Relaxed structures from a DFT study of the 180° domain wall on (21-30) in wurtzite Al0.750Sc0.250N

They can include metastable forms and reference structures, such as a clean host or a free molecule. Learned potentials proposed many of the starting structures, and made any amorphous part.

The alloy with the wall at one place (81 Al, 108 N and 27 Sc atoms), relaxed in r2SCAN+rVV10:
216
Lattice="10.0552 0 -0.0126 0 8.504 -0.0018 -0.0359 3.0292 28.4788" pbc="T T T"
N 7.684 0.314 0.234
Al 9.644 0.242 0.288
N 2.53 0.215 0.383
Sc 4.641 0.274 0.466
N 0.08 2 0.738
Al 7.189 2.075 0.692
Al 2.016 1.948 0.761
N 5.293 2.18 0.79
N 7.734 5.506 1.323
Al 9.659 5.635 1.323
Al 4.587 5.701 1.55
N 2.695 5.846 1.546
N 0.097 7.449 1.602
Al 2.039 7.545 1.766
Sc 7.228 7.457 1.751
N 5.172 7.427 1.943
N 2.756 2.476 2.413
N 7.69 2.645 2.441
Al 9.599 2.681 2.407
Al 4.631 2.646 2.469
N 0.158 4.44 2.629
Al 7.068 4.441 2.733
Sc 2.203 4.428 2.871
N 5.102 4.452 2.897
Sc 9.73 8.206 3.512
N 2.61 8.143 3.551
Al 4.573 8.125 3.586
N 7.66 8.203 3.642
Al 7.089 1.475 3.831
N 0.251 1.641 3.842
Al 2.131 1.459 3.878
N 5.166 1.452 3.87
N 7.604 5.201 4.378
Sc 9.69 5.116 4.494
Al 4.578 5.118 4.639
N 2.67 5.165 4.757
Al 7.064 6.928 4.894
N 5.14 6.916 4.965
N 0.274 6.995 5.031
Al 2.142 6.966 5.008
N 7.802 2.099 5.449
N 2.655 2.057 5.632
Al 4.565 2.055 5.594
Al 9.686 2.078 5.553
N 0.234 3.785 5.949
Al 2.14 3.874 6.032
N 5.035 3.878 6.02
Sc 7.112 3.948 5.959
N 7.751 7.315 6.62
Al 9.655 7.537 6.659
N 2.7 7.604 6.712
Al 4.591 7.552 6.673
N 5.191 0.823 6.877
Sc 7.269 0.807 6.95
N 0.064 0.877 7.027
Al 2.042 0.87 7.035
Sc 9.726 4.525 7.745
N 2.631 4.513 7.766
Al 4.565 4.55 7.765
N 7.647 4.557 7.875
N 0.301 6.449 7.987
Al 7.064 6.335 8.085
Al 2.159 6.368 8.066
N 5.126 6.366 8.092
N 2.587 1.482 8.768
Sc 4.672 1.487 8.767
Al 9.633 1.504 8.808
N 7.68 1.541 8.853
Al 2.089 3.297 9.146
N 0.208 3.225 9.23
Al 7.117 3.32 9.175
N 5.215 3.452 9.174
N 7.654 7.059 9.725
N 2.621 6.949 9.838
Sc 9.731 6.968 9.821
Al 4.566 6.929 9.872
Al 2.09 8.767 10.169
Al 7.115 8.804 10.176
N 0.206 8.889 10.197
N 5.213 8.673 10.275
N 2.711 3.99 10.78
N 7.737 3.777 10.876
Al 9.65 3.817 10.883
Al 4.58 3.952 10.875
Al 2.107 5.713 11.248
Sc 7.149 5.7 11.226
N 0.178 5.592 11.323
N 5.061 5.734 11.284
N 7.728 9.455 11.836
N 2.71 9.181 11.906
Al 9.632 9.388 11.879
Al 4.595 9.28 11.953
N 0.195 2.601 12.172
Al 7.036 2.668 12.224
Sc 2.243 2.658 12.294
N 5.071 2.657 12.26
N 2.643 6.301 13.025
Al 4.542 6.334 13.027
Al 9.689 6.297 12.992
N 7.817 6.189 13.101
N 0.087 8.138 13.282
Al 2.067 8.095 13.302
N 5.11 8.116 13.32
Sc 7.252 8.113 13.334
N 7.486 3.335 13.921
Sc 9.602 3.322 13.924
Al 4.667 3.324 14.05
N 2.733 3.357 14.192
N 0.242 5.181 14.33
Al 2.124 5.118 14.436
N 5.168 5.121 14.374
Al 7.079 5.092 14.401
Al 5.194 8.681 15.113
Al 0.201 8.775 15.126
N 2.148 8.784 15.115
N 7.072 8.591 15.276
N 9.585 1.962 15.419
Al 2.815 2.041 15.531
N 4.81 2.028 15.508
Sc 7.469 2.038 15.543
N 2.194 5.728 16.244
Al 5.225 5.712 16.187
Sc 0.077 5.743 16.266
N 7.227 5.68 16.266
N 4.567 7.457 16.354
Al 2.698 7.524 16.464
Al 7.754 7.526 16.595
N 9.66 7.696 16.558
N 2.254 2.685 17.213
Sc 0.147 2.632 17.25
Al 5.217 2.735 17.283
N 7.116 2.726 17.449
N 4.655 4.519 17.548
Al 2.751 4.509 17.573
Al 7.688 4.484 17.711
N 9.565 4.504 17.799
N 2.219 8.181 18.232
Sc 5.084 8.16 18.231
Al 0.261 8.154 18.303
N 7.152 8.194 18.261
Al 2.746 10.018 18.624
N 9.585 9.82 18.672
Al 7.699 9.949 18.709
N 4.63 10.137 18.66
Al 5.179 5.043 19.322
N 2.138 5.069 19.324
N 7.052 4.997 19.4
Al 0.232 5.118 19.425
N 4.55 6.767 19.636
Al 2.649 6.902 19.639
Sc 7.765 6.906 19.736
N 9.864 6.944 19.696
N 2.169 10.608 20.304
Al 5.242 10.641 20.368
N 7.202 10.548 20.484
Sc 0.101 10.601 20.463
Al 2.731 3.865 20.703
N 4.647 3.909 20.746
Al 7.691 3.897 20.793
N 9.569 4.065 20.801
N 2.158 7.618 21.351
Al 0.234 7.529 21.481
Sc 5.126 7.488 21.466
N 7.209 7.548 21.619
N 4.565 9.443 21.618
Al 2.685 9.42 21.678
N 9.65 9.239 21.914
Al 7.771 9.326 21.883
N 2.036 4.345 22.396
Al 0.16 4.488 22.514
Al 5.235 4.483 22.48
N 7.161 4.483 22.54
Sc 2.606 6.247 22.883
Al 7.769 6.292 22.916
N 9.729 6.3 22.878
N 4.681 6.193 23.007
N 2.084 10.017 23.382
Sc 5.198 9.963 23.488
Al 0.178 9.95 23.558
N 7.297 9.968 23.602
Al 2.643 3.264 23.814
N 4.52 3.345 23.765
Al 7.795 3.276 23.9
N 9.699 3.269 23.884
N 7.214 6.898 24.648
Al 0.149 6.866 24.663
Al 5.267 6.875 24.659
N 2.005 6.777 24.76
N 4.642 8.606 24.903
Sc 2.575 8.729 24.928
Al 7.818 8.718 24.947
N 9.752 8.716 24.947
Al 0.218 3.87 25.627
N 2.15 3.861 25.606
Sc 5.138 3.936 25.625
N 7.233 3.87 25.612
N 9.646 5.638 25.998
Al 7.762 5.66 26.008
Al 2.691 5.649 26.073
N 4.592 5.86 26.121
N 7.333 9.331 26.692
Al 0.163 9.369 26.701
N 2.039 9.477 26.741
Sc 5.225 9.276 26.759
Al 7.79 11.167 26.948
N 4.526 11.144 27.034
Al 2.612 11.196 27.044
N 9.703 11.17 26.968
Al 0.164 6.223 27.717
N 7.193 6.308 27.684
N 2.054 6.098 27.762
Al 5.248 6.369 27.812
Al 7.815 8.037 28.005
N 9.776 8.053 28.005
Sc 2.524 8.076 28.146
N 4.645 8.05 28.287

The alloy with the wall at one place (81 Al, 108 N and 27 Sc atoms), relaxed in r2SCAN+rVV10:
216
Lattice="10.0552 0 0 0 8.504 0 0.0755 3.0035 28.4734" pbc="T T T"
Al 4.6 0.285 0.322
Al 9.715 0.192 0.374
N 2.676 0.264 0.359
N 7.823 0.126 0.475
N 0.144 1.937 0.727
Al 2.084 2.037 0.748
N 5.135 2.075 0.685
Sc 7.256 2.037 0.779
Al 4.635 5.725 1.398
N 7.623 5.68 1.513
N 2.655 5.758 1.452
Sc 9.756 5.767 1.527
N 5.236 7.507 1.561
Al 7.126 7.494 1.739
Al 2.134 7.578 1.761
N 0.259 7.683 1.825
Al 4.595 2.725 2.407
N 2.658 2.678 2.47
Sc 9.756 2.667 2.58
N 7.692 2.759 2.629
N 5.154 4.515 2.781
Al 2.193 4.528 2.867
Al 7.088 4.497 2.88
N 0.343 4.547 3.039
N 7.705 8.282 3.415
N 2.647 8.13 3.506
Sc 4.727 8.16 3.465
Al 9.654 8.184 3.52
N 5.208 1.647 3.837
Al 2.164 1.433 3.875
Al 7.114 1.542 3.918
N 0.297 1.324 3.965
Al 4.633 5.074 4.54
N 7.807 4.933 4.591
N 2.73 5.144 4.601
Al 9.7 5.1 4.673
N 5.312 6.773 4.836
Al 2.052 6.948 4.883
Sc 7.358 6.907 4.944
N 0.046 6.955 4.97
N 2.673 2.1 5.589
Al 4.625 2.151 5.557
N 7.68 2.062 5.664
Sc 9.75 2.097 5.731
N 5.219 3.92 5.932
Al 2.169 3.916 5.971
Al 7.135 3.862 5.991
N 0.29 4.065 6.093
N 2.641 7.612 6.549
Sc 4.731 7.503 6.639
N 5.299 0.945 6.814
Al 9.648 7.526 6.799
N 7.716 7.577 6.89
Al 2.114 0.869 6.98
Al 7.17 0.884 7.044
N 0.215 9.256 7.195
N 2.784 4.345 7.702
Al 4.68 4.463 7.676
N 7.751 4.503 7.709
Al 9.647 4.528 7.776
Sc 2.183 6.273 8.085
N 5.22 6.199 8.191
N 0.102 6.309 8.165
Al 7.15 6.278 8.167
N 2.656 1.509 8.657
Sc 4.735 1.485 8.693
Al 9.627 1.441 8.83
N 7.705 1.479 8.794
N 5.364 3.377 9.001
Al 2.065 3.243 9.077
N 0.142 3.262 9.12
Al 7.219 3.31 9.106
Al 4.694 6.852 9.895
N 7.728 6.879 9.882
Al 9.602 6.898 9.882
N 2.799 6.787 9.993
N 5.33 8.584 10.051
Al 7.216 8.694 10.147
Sc 2.125 8.732 10.18
N 10.077 8.729 10.226
N 2.548 3.841 10.836
Sc 4.642 3.973 10.812
N 7.758 3.896 10.857
Al 9.672 3.874 10.877
Al 2.045 5.604 11.235
N 0.12 5.674 11.204
Al 7.195 5.695 11.255
N 5.295 5.834 11.332
Sc 4.899 9.262 11.933
N 7.649 9.349 11.937
Al 9.614 9.383 11.926
N 2.78 9.474 11.928
Al 2.128 2.658 12.247
N 5.308 2.689 12.172
Al 7.189 2.703 12.218
N 0.179 2.647 12.251
N 2.111 6.088 13.044
Al 0.215 6.233 13.032
Al 5.368 6.328 13.139
N 7.325 6.289 13.057
N 9.817 8.08 13.317
Al 7.849 8.045 13.367
Sc 2.641 8.058 13.396
N 4.728 8.012 13.558
N 7.251 3.368 13.97
N 2.332 3.22 14.097
Al 0.303 3.251 14.056
Sc 5.137 3.28 14.093
Al 2.767 5.042 14.437
N 9.75 5.019 14.406
Al 7.852 5.072 14.399
N 4.663 5.228 14.494
N 7.22 8.554 15.041
Al 0.247 8.729 15.049
Al 5.332 8.621 15.2
N 2.118 8.839 15.212
N 9.769 2.006 15.315
Sc 7.704 2.019 15.43
Al 2.835 2.023 15.541
N 4.78 1.894 15.628
N 7.255 5.645 16.132
Al 0.252 5.664 16.124
N 2.14 5.514 16.164
Al 5.347 5.683 16.197
N 9.742 7.46 16.329
Al 7.821 7.449 16.43
Sc 2.767 7.465 16.584
N 4.843 7.456 16.611
Sc 0.258 2.699 17.202
N 2.346 2.635 17.291
Al 5.306 2.639 17.308
N 7.234 2.719 17.335
N 4.727 4.467 17.534
Al 2.832 4.446 17.575
Al 7.81 4.51 17.551
N 9.713 4.628 17.595
N 7.297 8.222 18.097
Sc 0.179 8.119 18.264
Al 5.364 8.151 18.27
N 2.275 8.158 18.46
Al 7.792 9.972 18.634
Al 2.854 9.943 18.694
N 4.754 9.909 18.659
N 9.68 10.044 18.754
N 7.137 5.028 19.2
Al 0.357 5.093 19.312
N 2.292 5.123 19.31
Al 5.274 5.051 19.263
N 9.699 6.766 19.674
Al 2.914 6.922 19.729
N 4.884 6.921 19.719
Sc 7.64 6.927 19.698
N 7.165 10.389 20.347
Al 5.297 10.518 20.365
Al 0.35 10.605 20.398
N 2.259 10.557 20.412
N 4.703 3.814 20.578
Sc 7.854 3.817 20.682
Al 2.79 3.873 20.704
N 9.972 3.914 20.743
Sc 0.276 7.533 21.432
N 2.376 7.537 21.432
Al 5.325 7.588 21.523
N 7.239 7.579 21.65
N 9.678 9.466 21.694
Al 2.879 9.353 21.786
N 4.768 9.388 21.805
Al 7.787 9.38 21.791
Al 0.363 4.517 22.509
N 2.337 4.505 22.507
Sc 5.216 4.502 22.481
N 7.287 4.547 22.507
Al 2.834 6.368 22.843
N 9.764 6.248 22.923
Al 7.854 6.288 22.886
N 4.706 6.461 22.898
N 2.362 9.936 23.52
N 7.251 10.105 23.464
Sc 0.272 9.971 23.558
Al 5.324 9.971 23.554
Al 2.842 3.224 23.9
Al 7.846 3.365 23.853
N 9.756 3.398 23.886
N 4.715 3.192 24.002
N 2.214 7.008 24.505
N 7.218 6.776 24.566
Al 0.313 6.89 24.582
Al 5.34 6.902 24.612
Al 2.875 8.741 24.921
N 4.823 8.724 24.964
Sc 7.73 8.698 24.957
N 9.812 8.634 25.053
N 7.224 3.946 25.538
N 2.213 3.716 25.61
Al 0.321 3.839 25.614
Al 5.342 3.868 25.644
N 9.796 5.611 25.846
Al 7.857 5.67 25.912
Sc 2.766 5.68 26.013
N 4.84 5.686 26.009
N 2.305 9.294 26.705
Al 5.273 9.317 26.748
Al 0.379 9.351 26.697
N 7.122 9.234 26.832
Al 2.819 11.108 27.009
Sc 7.783 11.123 27.011
N 9.912 11.142 27
N 4.789 11.155 27.008
N 7.392 6.364 27.64
Sc 0.131 6.333 27.714
Al 5.39 6.33 27.705
N 2.24 6.358 27.878
N 9.726 8.287 28.038
Al 2.831 8.1 28.118
N 4.747 8.068 28.084
Al 7.825 8.146 28.135

The alloy with the wall at one place (81 Al, 108 N and 27 Sc atoms), relaxed in r2SCAN+rVV10:
216
Lattice="10.0552 0 0 0 8.504 0 0.0755 3.0035 28.4734" pbc="T T T"
Al 4.603 0.283 0.325
Al 9.718 0.19 0.377
N 2.678 0.261 0.361
N 7.826 0.122 0.476
N 0.146 1.935 0.728
N 5.137 2.073 0.686
Al 2.086 2.035 0.75
Sc 7.259 2.034 0.781
Al 4.636 5.723 1.401
N 7.625 5.677 1.514
N 2.657 5.755 1.454
Sc 9.758 5.765 1.528
N 5.238 7.505 1.564
Al 7.127 7.491 1.741
Al 2.136 7.575 1.765
N 0.261 7.681 1.828
Al 4.595 2.723 2.409
N 2.658 2.675 2.473
Sc 9.757 2.665 2.582
N 7.693 2.756 2.629
N 5.154 4.513 2.784
Al 2.194 4.526 2.871
Al 7.088 4.495 2.881
N 0.343 4.546 3.041
N 7.705 8.28 3.417
N 2.647 8.127 3.511
Sc 4.727 8.158 3.468
Al 9.654 8.181 3.524
N 5.207 1.645 3.838
Al 2.163 1.431 3.879
Al 7.114 1.54 3.919
N 0.296 1.322 3.968
Al 4.631 5.072 4.544
N 7.806 4.931 4.59
N 2.728 5.141 4.606
Al 9.699 5.098 4.675
N 5.311 6.77 4.839
Al 2.05 6.945 4.889
Sc 7.357 6.905 4.946
N 0.044 6.953 4.974
N 2.67 2.098 5.593
Al 4.621 2.15 5.557
N 7.678 2.061 5.664
Sc 9.747 2.095 5.735
N 5.215 3.917 5.938
Al 2.167 3.915 5.978
Al 7.132 3.861 5.99
N 0.287 4.064 6.094
Sc 4.725 7.499 6.64
N 2.635 7.609 6.558
N 5.296 0.94 6.81
Al 9.646 7.524 6.806
N 7.714 7.576 6.89
Al 2.108 0.868 6.984
Al 7.167 0.881 7.043
N 0.209 9.256 7.203
N 2.78 4.343 7.712
Al 4.675 4.462 7.685
N 7.744 4.503 7.703
Al 9.642 4.527 7.774
Sc 2.184 6.271 8.101
N 5.215 6.2 8.196
N 0.102 6.304 8.173
Al 7.148 6.278 8.167
N 2.652 1.51 8.659
Sc 4.731 1.483 8.684
Al 9.607 1.443 8.837
N 7.687 1.482 8.794
N 5.35 3.378 9.019
Al 2.057 3.243 9.092
N 0.137 3.262 9.116
Al 7.211 3.317 9.103
Al 4.698 6.858 9.901
N 7.723 6.876 9.878
Al 9.603 6.896 9.889
N 2.798 6.799 10.008
N 5.317 8.597 10.062
Al 7.207 8.694 10.15
Sc 2.087 8.741 10.169
N 10.043 8.73 10.231
N 7.764 3.909 10.832
Sc 4.624 3.965 10.827
N 2.514 3.828 10.862
Al 9.684 3.881 10.866
Al 2.068 5.615 11.285
N 0.163 5.693 11.253
Al 7.187 5.701 11.263
N 5.312 5.832 11.348
Sc 4.789 9.324 11.904
N 2.731 9.497 11.927
N 7.625 9.328 11.952
Al 9.578 9.321 11.974
N 5.356 2.72 12.217
Al 7.209 2.709 12.197
N 0.112 2.638 12.261
Al 2.048 2.672 12.32
N 2.74 6.051 13.007
N 7.763 6.317 12.968
Al 9.657 6.304 12.989
Al 4.629 6.254 13.052
Al 7.099 8.039 13.292
N 0.151 8.096 13.266
Sc 2.293 8.081 13.323
N 5.081 8.023 13.461
Al 9.583 3.294 13.942
N 7.653 3.401 13.887
N 2.672 3.193 14.067
Sc 4.802 3.296 14.066
N 0.144 5.038 14.323
Al 7.191 5.159 14.344
Al 2.081 4.936 14.373
N 5.291 5.226 14.445
Al 0.237 8.757 15.039
N 7.217 8.534 15.068
Al 5.327 8.607 15.231
N 2.156 8.842 15.217
N 9.689 1.996 15.306
Sc 7.597 2.003 15.443
N 4.858 1.896 15.635
Al 2.866 2.006 15.556
Al 0.237 5.674 16.135
N 2.154 5.502 16.174
Al 5.402 5.696 16.247
N 7.327 5.666 16.187
N 9.773 7.475 16.324
Al 7.867 7.457 16.43
Sc 2.751 7.441 16.575
N 4.824 7.444 16.61
Sc 0.263 2.693 17.154
N 2.362 2.628 17.283
Al 5.324 2.647 17.327
N 7.242 2.729 17.354
N 4.742 4.468 17.537
Al 2.846 4.441 17.566
Al 7.844 4.507 17.568
N 9.738 4.616 17.596
N 7.304 8.23 18.093
Sc 0.197 8.128 18.267
Al 5.369 8.152 18.269
N 2.287 8.154 18.46
Al 7.809 9.975 18.636
Al 2.861 9.939 18.692
N 4.761 9.908 18.662
N 9.698 10.054 18.74
N 7.15 5.028 19.211
Al 5.288 5.05 19.272
Al 0.376 5.088 19.31
N 2.309 5.118 19.308
N 9.712 6.764 19.666
Al 2.924 6.918 19.727
N 4.896 6.921 19.717
Sc 7.653 6.93 19.693
N 7.176 10.387 20.349
Al 5.309 10.514 20.368
Al 0.361 10.607 20.389
N 2.27 10.555 20.411
N 4.715 3.811 20.581
Sc 7.867 3.815 20.689
Al 2.801 3.87 20.704
N 9.984 3.914 20.744
Sc 0.285 7.529 21.429
N 2.385 7.533 21.431
Al 5.336 7.585 21.523
N 7.25 7.576 21.648
N 9.689 9.463 21.686
Al 2.887 9.35 21.785
N 4.777 9.385 21.806
Al 7.798 9.376 21.791
Al 0.374 4.514 22.51
N 2.348 4.502 22.507
Sc 5.225 4.499 22.485
N 7.295 4.544 22.512
Al 2.843 6.366 22.843
N 9.773 6.245 22.922
Al 7.863 6.285 22.887
N 4.715 6.459 22.898
N 2.369 9.933 23.519
N 7.26 10.101 23.464
Sc 0.279 9.967 23.555
Al 5.332 9.967 23.555
Al 2.849 3.221 23.901
Al 7.854 3.361 23.856
N 9.764 3.395 23.886
N 4.723 3.188 24.004
N 2.221 7.005 24.505
N 7.225 6.774 24.566
Al 0.32 6.887 24.582
Al 5.347 6.899 24.613
Al 2.881 8.739 24.922
N 4.829 8.721 24.965
Sc 7.738 8.695 24.959
N 9.82 8.633 25.051
N 7.23 3.943 25.54
N 2.219 3.713 25.611
Al 0.327 3.836 25.615
Al 5.347 3.865 25.646
N 9.802 5.608 25.847
Al 7.862 5.667 25.913
Sc 2.771 5.678 26.015
N 4.846 5.684 26.009
Al 0.384 9.348 26.698
N 2.31 9.291 26.706
Al 5.278 9.314 26.75
N 7.127 9.231 26.832
Al 2.823 11.105 27.012
Sc 7.788 11.12 27.014
N 9.917 11.14 27.002
N 4.793 11.153 27.011
N 7.396 6.361 27.64
Sc 0.135 6.331 27.715
Al 5.394 6.328 27.707
N 2.243 6.355 27.88
N 9.729 8.284 28.038
Al 2.834 8.097 28.12
N 4.751 8.066 28.086
Al 7.829 8.143 28.136

The alloy with the wall at one place (81 Al, 108 N and 27 Sc atoms), relaxed in r2SCAN+rVV10:
216
Lattice="10.0552 0 0 0 8.504 0 0.0755 3.0035 28.4734" pbc="T T T"
Al 4.598 0.285 0.324
Al 9.713 0.192 0.376
N 2.674 0.263 0.359
N 7.821 0.124 0.475
N 0.142 1.937 0.728
Al 2.082 2.036 0.75
N 5.132 2.075 0.686
Sc 7.253 2.036 0.78
Al 4.633 5.724 1.401
N 7.619 5.679 1.515
N 2.653 5.757 1.454
Sc 9.752 5.767 1.531
N 5.233 7.507 1.563
Al 7.122 7.493 1.741
Al 2.132 7.577 1.762
N 0.257 7.683 1.825
Al 4.592 2.724 2.41
N 2.655 2.676 2.472
Sc 9.753 2.666 2.58
N 7.689 2.757 2.629
N 5.15 4.513 2.785
Al 2.191 4.527 2.869
Al 7.084 4.495 2.882
N 0.34 4.546 3.038
N 7.701 8.281 3.415
N 2.644 8.128 3.508
Sc 4.724 8.159 3.467
Al 9.651 8.182 3.522
N 5.204 1.646 3.839
Al 2.161 1.431 3.877
Al 7.11 1.54 3.919
N 0.294 1.322 3.965
Al 4.629 5.071 4.547
N 7.803 4.93 4.591
N 2.726 5.141 4.603
Al 9.696 5.097 4.672
N 5.308 6.77 4.838
Al 2.048 6.945 4.885
Sc 7.354 6.904 4.943
N 0.042 6.953 4.969
N 2.669 2.098 5.59
Al 4.62 2.149 5.56
N 7.674 2.059 5.664
Sc 9.744 2.095 5.73
N 5.213 3.917 5.944
Al 2.166 3.914 5.974
Al 7.129 3.859 5.992
N 0.286 4.062 6.089
Sc 4.725 7.499 6.64
N 2.635 7.61 6.551
N 5.293 0.94 6.816
Al 9.643 7.523 6.798
N 7.712 7.574 6.887
Al 2.107 0.867 6.98
Al 7.165 0.88 7.043
N 0.208 9.254 7.194
N 2.781 4.343 7.705
Al 4.675 4.461 7.695
N 7.74 4.497 7.707
Al 9.639 4.522 7.768
Sc 2.179 6.269 8.088
N 5.219 6.201 8.196
N 0.097 6.3 8.162
Al 7.149 6.275 8.165
N 2.652 1.509 8.655
Sc 4.729 1.482 8.692
Al 9.61 1.438 8.827
N 7.687 1.478 8.794
N 5.344 3.377 9.038
Al 2.065 3.245 9.084
N 0.139 3.26 9.108
Al 7.205 3.311 9.11
Al 4.695 6.855 9.9
N 7.724 6.874 9.877
Al 9.607 6.89 9.877
N 2.797 6.796 9.987
N 5.308 8.6 10.08
Sc 2.107 8.736 10.167
Al 7.199 8.691 10.153
N 10.057 8.72 10.211
N 2.54 3.831 10.848
N 7.746 3.901 10.845
Sc 4.654 3.947 10.871
Al 9.669 3.875 10.852
N 0.173 5.681 11.236
Al 2.086 5.618 11.271
Al 7.179 5.702 11.261
N 5.307 5.838 11.35
Sc 4.825 9.306 11.949
N 7.622 9.322 11.943
Al 9.566 9.322 11.929
N 2.752 9.48 11.936
N 0.116 2.624 12.219
Al 7.219 2.702 12.24
Al 2.04 2.663 12.265
N 5.358 2.716 12.309
N 2.765 6.091 12.99
N 7.755 6.289 12.964
Al 9.641 6.275 12.96
Al 4.666 6.262 13.072
N 0.134 8.082 13.232
Al 7.136 8.036 13.338
Sc 2.221 8.091 13.335
N 5.219 8.016 13.527
Al 9.667 3.281 13.935
N 7.776 3.368 13.916
N 2.553 3.21 14.025
Sc 4.661 3.242 14.149
Al 2.073 4.98 14.334
N 0.152 5.06 14.311
Al 7.199 5.111 14.336
N 5.29 5.162 14.435
Al 9.682 8.674 14.929
N 7.795 8.563 14.976
N 2.772 8.861 15.142
Al 4.701 8.722 15.197
N 0.08 1.98 15.268
Al 2.061 2.037 15.422
Sc 7.388 2.002 15.44
N 5.307 1.929 15.606
N 2.178 5.479 16.142
Al 0.274 5.663 16.132
Al 5.382 5.711 16.221
N 7.316 5.685 16.173
N 9.887 7.465 16.36
Al 7.89 7.444 16.453
Sc 2.692 7.428 16.596
N 4.798 7.445 16.599
N 2.225 2.622 17.257
Sc 0.099 2.707 17.252
Al 5.398 2.664 17.325
N 7.378 2.754 17.389
Al 2.83 4.402 17.534
N 4.742 4.452 17.52
Al 7.848 4.562 17.578
N 9.735 4.671 17.612
N 7.294 8.238 18.074
Al 5.355 8.165 18.231
Sc 0.208 8.122 18.303
N 2.285 8.171 18.475
N 4.755 9.936 18.625
Al 2.839 9.964 18.648
Al 7.809 9.959 18.673
N 9.68 10.014 18.814
N 7.132 5.051 19.214
Al 0.384 5.108 19.326
N 2.315 5.126 19.291
Al 5.268 5.062 19.261
N 9.695 6.766 19.696
Al 2.928 6.93 19.728
N 4.894 6.939 19.708
Sc 7.634 6.948 19.702
N 7.154 10.389 20.362
Al 5.287 10.521 20.358
Al 0.367 10.609 20.423
N 2.273 10.564 20.401
N 4.708 3.822 20.575
Sc 7.858 3.822 20.679
Al 2.796 3.88 20.698
N 9.981 3.919 20.745
Sc 0.278 7.54 21.448
N 2.379 7.537 21.431
Al 5.327 7.595 21.522
N 7.241 7.585 21.656
N 9.681 9.475 21.716
Al 2.881 9.357 21.779
N 4.767 9.392 21.801
Al 7.788 9.386 21.806
Al 0.366 4.521 22.513
N 2.341 4.508 22.504
Sc 5.221 4.505 22.48
N 7.293 4.547 22.505
Al 2.837 6.371 22.843
N 9.765 6.249 22.93
Al 7.856 6.289 22.889
N 4.709 6.464 22.895
N 2.367 9.939 23.517
N 7.248 10.109 23.474
Sc 0.278 9.976 23.575
Al 5.322 9.974 23.554
Al 2.844 3.228 23.899
Al 7.847 3.368 23.856
N 9.757 3.403 23.89
N 4.716 3.196 24.001
N 2.215 7.009 24.505
N 7.217 6.776 24.567
Al 0.314 6.891 24.588
Al 5.34 6.903 24.612
Al 2.877 8.742 24.921
N 4.823 8.725 24.964
Sc 7.729 8.698 24.961
N 9.811 8.633 25.06
N 7.224 3.948 25.54
N 2.213 3.717 25.61
Al 0.321 3.842 25.618
Al 5.342 3.87 25.645
N 9.796 5.612 25.851
Al 7.856 5.671 25.915
Sc 2.765 5.682 26.015
N 4.839 5.688 26.009
N 2.305 9.295 26.705
Al 5.272 9.318 26.75
Al 0.379 9.351 26.703
N 7.121 9.234 26.834
Al 2.818 11.108 27.01
Sc 7.782 11.123 27.012
N 9.912 11.143 27.002
N 4.788 11.156 27.009
N 7.39 6.365 27.642
Sc 0.13 6.335 27.718
Al 5.388 6.331 27.707
N 2.239 6.358 27.88
N 9.723 8.287 28.042
Al 2.83 8.1 28.12
N 4.746 8.069 28.086
Al 7.823 8.146 28.138
